Relaxed crystal structures

ZrSnTe4 (Cmc21), relaxed in HSEsol:
{"group": "Cmc2_1", "cell": {"a": 4.033, "b": 16.476, "c": 11.314}, "sites": [["Zr", "4a", 0, 0.1503, 0], ["Sn", "4a", 0, 0.2747, 0.1893], ["Te", "4a", 0, 0.1117, 0.7355], ["Te", "4a", 0, 0.2264, 0.4311], ["Te", "4a", 0, 0.399, 0.6809], ["Te", "4a", 0, 0.4793, 0.472]]}
